Relaxed crystal structures

BiZnO2I (P4mm), relaxed in PBE:
{"group": "P4mm", "cell": {"a": 3.979, "c": 6.727}, "sites": [["Bi", "1a", 0, 0, 0.17], ["O", "2c", 0.5, 0, 0.0038], ["Zn", "1b", 0.5, 0.5, 0.8953], ["I", "1b", 0.5, 0.5, 0.4997]]}

LaBiO2I2 (P4mm), relaxed in r2SCAN+rVV10:
{"group": "P4mm", "cell": {"a": 4.08, "c": 9.194}, "sites": [["Bi", "1a", 0, 0, 0.1265], ["O", "2c", 0.5, 0, -0.0011], ["La", "1b", 0.5, 0.5, 0.8657], ["I", "1b", 0.5, 0.5, 0.3274], ["I", "1a", 0, 0, 0.662]]}

BiMgO2I (P4mm), relaxed in PBE:
{"group": "P4mm", "cell": {"a": 3.985, "c": 6.789}, "sites": [["Bi", "1a", 0, 0, 0.166], ["O", "2c", 0.5, 0, -0.0008], ["Mg", "1b", 0.5, 0.5, 0.9088], ["I", "1b", 0.5, 0.5, 0.4849]]}

Li2BiO2I (Pmm2), relaxed in r2SCAN+rVV10:
{"group": "Pmm2", "cell": {"a": 3.952, "b": 4.052, "c": 7.054}, "sites": [["Bi", "1a", 0, 0, 0.142], ["O", "1c", 0.5, 0, -0.0106], ["O", "1b", 0, 0.5, 0.0112], ["Li", "1d", 0.5, 0.5, 0.9732], ["Li", "1c", 0.5, 0, 0.7287], ["I", "1d", 0.5, 0.5, 0.4887]]}
